Relaxed structures: R-3m Bi2Se3(0001) on I41/amd CaCrO4(100)

6 cells of Bi2Se3(0001) on 2 of CaCrO4(100), with [10-10] along [010]; the film is strained by +0.6% and +0.5% in the plane and −0.4% along its normal. The learned potential PET-MAD placed the film on the substrate, for up to three pairs of terminations. DFT then relaxed up to 6 Å on each side of the interface, with the rest of the substrate held and the rest of the film rigid, and the same atoms of each slab alone.

The interface (36 Bi, 20 Ca, 20 Cr, 80 O and 54 Se atoms), relaxed in r2SCAN+rVV10:
210
Lattice="0 7.2173 0 -12.5123 0 0 0 0 60.48" pbc="T T F"
O -9.941 3.602 7.571
O -3.684 3.602 7.571
O -10.39 7.202 7.571
O -4.134 7.202 7.571
O -8.338 1.289 8.745
O -2.082 1.289 8.745
O -11.992 2.297 8.748
O -5.735 2.297 8.748
Cr -10.974 3.598 8.801
Cr -4.718 3.598 8.801
O -11.995 4.896 8.758
O -5.739 4.896 8.758
O -8.335 5.907 8.761
O -2.079 5.907 8.761
Cr -9.357 7.206 8.8
Cr -3.1 7.206 8.8
Ca -7.874 3.598 8.921
Ca -1.618 3.598 8.921
Ca -12.459 7.207 8.92
Ca -6.203 7.207 8.92
O -10.006 3.594 10.141
O -3.75 3.594 10.141
O -10.325 7.212 10.14
O -4.069 7.212 10.14
O -6.808 0.003 11.149
O -0.552 0.003 11.149
O -7.263 3.6 11.149
O -1.007 3.6 11.149
Ca -9.397 3.607 12.428
Cr -6.262 3.605 12.45
Ca -3.14 3.607 12.428
Cr -0.006 3.605 12.45
O -11.525 4.906 12.449
O -5.269 4.906 12.449
O -8.805 5.914 12.449
O -2.548 5.914 12.449
Ca -10.934 7.215 12.426
Cr -7.812 7.216 12.448
Ca -4.678 7.215 12.426
Cr -1.556 7.216 12.448
O -8.81 1.297 12.452
O -2.554 1.297 12.452
O -11.522 2.306 12.459
O -5.266 2.306 12.459
O -6.811 0 13.742
O -0.554 0 13.742
O -7.266 3.609 13.742
O -1.01 3.609 13.742
O -10.394 0 14.732
O -4.138 0 14.732
O -9.939 3.609 14.732
O -3.683 3.609 14.732
Cr -9.384 0 16.042
Ca -6.256 0 16.042
Cr -3.128 0 16.042
Ca 0 0 16.042
O -8.375 1.309 16.042
O -2.119 1.309 16.042
O -11.958 2.299 16.042
O -5.702 2.299 16.042
Cr -10.948 3.609 16.042
Ca -7.82 3.609 16.042
Cr -4.692 3.609 16.042
Ca -1.564 3.609 16.042
O -11.958 4.918 16.042
O -5.702 4.918 16.042
O -8.375 5.908 16.042
O -2.119 5.908 16.042
O -10.394 0 17.351
O -4.138 0 17.351
O -9.939 3.609 17.351
O -3.683 3.609 17.351
O -6.811 0 18.341
O -0.554 0 18.341
O -7.266 3.609 18.341
O -1.01 3.609 18.341
Cr -7.812 0.013 19.636
Ca -4.683 0.006 19.647
O -8.806 1.313 19.614
O -2.554 1.29 19.649
O -11.526 2.299 19.616
Ca -9.394 3.614 19.647
Cr -6.265 3.622 19.636
Ca -3.138 3.606 19.649
Cr -0.009 3.598 19.636
O -11.522 4.899 19.649
O -5.27 4.921 19.614
O -2.551 5.907 19.615
Ca -10.939 7.214 19.649
Cr -1.556 7.206 19.636
O -5.266 2.321 19.652
O -8.811 5.93 19.651
O -6.807 0.034 20.936
O -7.271 3.644 20.936
O -1.015 3.579 20.935
O -0.55 7.187 20.935
O -10.334 0.129 21.933
O -10 3.492 21.93
O -3.744 3.738 21.933
O -4.078 7.1 21.93
O -2.066 1.316 23.129
O -5.755 2.308 23.134
O -12.012 4.925 23.13
O -8.322 5.917 23.136
Ca -12.459 0.024 23.18
Cr -3.095 0.032 23.245
Cr -10.983 3.641 23.245
Ca -7.875 3.599 23.182
Cr -4.726 3.592 23.249
Ca -1.619 3.633 23.18
Cr -9.352 7.201 23.249
Ca -6.203 7.208 23.182
O -8.349 1.285 23.465
O -11.985 2.339 23.463
O -5.729 4.893 23.466
O -2.092 5.948 23.464
O -4.119 0.204 24.48
O -3.701 3.425 24.485
O -9.959 3.812 24.48
O -10.376 7.035 24.485
Se -6.043 1.823 26.63
Se -1.765 1.826 26.632
Se -12.302 5.434 26.633
Se -8.024 5.432 26.63
Se -10.168 1.809 26.69
Se -3.898 5.418 26.688
Bi -3.906 0.618 28.126
Bi -10.16 4.227 28.127
Bi -12.244 0.623 28.21
Bi -8.078 0.628 28.204
Bi -5.988 4.236 28.203
Bi -1.823 4.232 28.21
Se -12.222 3.037 30.105
Se -8.097 3.036 30.095
Se -3.907 3.023 30.13
Se -10.16 6.632 30.13
Se -5.969 6.644 30.095
Se -1.845 6.645 30.106
Bi -10.162 1.835 32.028
Bi -5.991 1.835 32.028
Bi -1.82 1.835 32.028
Bi -12.247 5.443 32.028
Bi -8.076 5.443 32.028
Bi -3.905 5.443 32.028
Se -12.247 0.633 33.576
Se -8.076 0.633 33.576
Se -3.905 0.633 33.576
Se -10.162 4.241 33.576
Se -5.991 4.241 33.576
Se -1.82 4.241 33.576
Se -12.247 3.036 36.32
Se -8.076 3.036 36.32
Se -3.905 3.036 36.32
Se -10.161 6.645 36.32
Se -5.991 6.645 36.32
Se -1.82 6.645 36.32
Bi -10.161 1.834 37.868
Bi -5.991 1.834 37.868
Bi -1.82 1.834 37.868
Bi -12.247 5.442 37.868
Bi -8.076 5.442 37.868
Bi -3.905 5.442 37.868
Se -12.247 0.632 39.797
Se -8.076 0.632 39.797
Se -3.905 0.632 39.797
Se -10.162 4.24 39.797
Se -5.991 4.24 39.797
Se -1.82 4.24 39.797
Bi -12.247 3.038 41.726
Bi -8.076 3.038 41.726
Bi -3.905 3.038 41.726
Bi -10.162 6.646 41.726
Bi -5.991 6.646 41.726
Bi -1.82 6.646 41.726
Se -10.162 1.836 43.274
Se -5.991 1.836 43.274
Se -1.82 1.836 43.274
Se -12.247 5.444 43.274
Se -8.076 5.444 43.274
Se -3.905 5.444 43.274
Se -12.247 0.63 46.018
Se -8.076 0.63 46.018
Se -3.905 0.63 46.018
Se -10.161 4.239 46.018
Se -5.991 4.239 46.018
Se -1.82 4.239 46.018
Bi -12.247 3.037 47.566
Bi -8.076 3.037 47.566
Bi -3.905 3.037 47.566
Bi -10.161 6.645 47.566
Bi -5.991 6.645 47.566
Bi -1.82 6.645 47.566
Se -10.156 1.838 49.476
Se -5.986 1.838 49.476
Se -1.815 1.838 49.476
Se -12.242 5.447 49.476
Se -8.071 5.447 49.476
Se -3.9 5.447 49.476
Bi -12.241 0.639 51.404
Bi -8.07 0.639 51.404
Bi -3.899 0.639 51.404
Bi -10.155 4.248 51.404
Bi -5.985 4.248 51.404
Bi -1.814 4.248 51.404
Se -12.239 3.046 52.932
Se -8.068 3.046 52.932
Se -3.897 3.046 52.932
Se -10.153 6.655 52.932
Se -5.983 6.655 52.932
Se -1.812 6.655 52.932

The strained slab of R-3m Bi2Se3(0001) alone (36 Bi and 54 Se atoms), relaxed in r2SCAN+rVV10:
90
Lattice="0 7.2173 0 -12.5123 0 0 0 0 40.32" pbc="T T F"
Se -10.162 1.827 7.024
Se -5.991 1.827 7.024
Se -1.82 1.827 7.024
Se -12.247 5.435 7.024
Se -8.076 5.435 7.024
Se -3.905 5.435 7.024
Bi -12.248 0.625 8.553
Bi -8.078 0.625 8.553
Bi -3.907 0.625 8.553
Bi -10.163 4.233 8.553
Bi -5.992 4.233 8.553
Bi -1.821 4.233 8.553
Se -12.245 3.03 10.483
Se -8.074 3.03 10.483
Se -3.903 3.03 10.483
Se -10.159 6.638 10.483
Se -5.988 6.638 10.483
Se -1.818 6.638 10.483
Bi -10.161 1.827 12.392
Bi -5.99 1.827 12.392
Bi -1.819 1.827 12.392
Bi -12.246 5.436 12.392
Bi -8.075 5.436 12.392
Bi -3.905 5.436 12.392
Se -12.246 0.625 13.94
Se -8.075 0.625 13.94
Se -3.905 0.625 13.94
Se -10.161 4.234 13.94
Se -5.99 4.234 13.94
Se -1.819 4.234 13.94
Se -12.246 3.029 16.684
Se -8.075 3.029 16.684
Se -3.905 3.029 16.684
Se -10.161 6.637 16.684
Se -5.99 6.637 16.684
Se -1.819 6.637 16.684
Bi -10.161 1.826 18.232
Bi -5.99 1.826 18.232
Bi -1.819 1.826 18.232
Bi -12.246 5.435 18.232
Bi -8.075 5.435 18.232
Bi -3.905 5.435 18.232
Se -12.246 0.624 20.161
Se -8.075 0.624 20.161
Se -3.905 0.624 20.161
Se -10.161 4.233 20.161
Se -5.99 4.233 20.161
Se -1.819 4.233 20.161
Bi -12.246 3.03 22.09
Bi -8.075 3.03 22.09
Bi -3.905 3.03 22.09
Bi -10.161 6.639 22.09
Bi -5.99 6.639 22.09
Bi -1.819 6.639 22.09
Se -10.161 1.828 23.638
Se -5.99 1.828 23.638
Se -1.819 1.828 23.638
Se -12.246 5.437 23.638
Se -8.075 5.437 23.638
Se -3.905 5.437 23.638
Se -12.246 0.623 26.382
Se -8.075 0.623 26.382
Se -3.905 0.623 26.382
Se -10.161 4.231 26.382
Se -5.99 4.231 26.382
Se -1.819 4.231 26.382
Bi -12.246 3.029 27.93
Bi -8.075 3.029 27.93
Bi -3.905 3.029 27.93
Bi -10.161 6.638 27.93
Bi -5.99 6.638 27.93
Bi -1.819 6.638 27.93
Se -10.156 1.831 29.84
Se -5.985 1.831 29.84
Se -1.814 1.831 29.84
Se -12.241 5.44 29.84
Se -8.07 5.44 29.84
Se -3.9 5.44 29.84
Bi -12.24 0.632 31.769
Bi -8.069 0.632 31.769
Bi -3.899 0.632 31.769
Bi -10.155 4.24 31.769
Bi -5.984 4.24 31.769
Bi -1.813 4.24 31.769
Se -12.238 3.038 33.296
Se -8.067 3.038 33.296
Se -3.897 3.038 33.296
Se -10.153 6.647 33.296
Se -5.982 6.647 33.296
Se -1.811 6.647 33.296
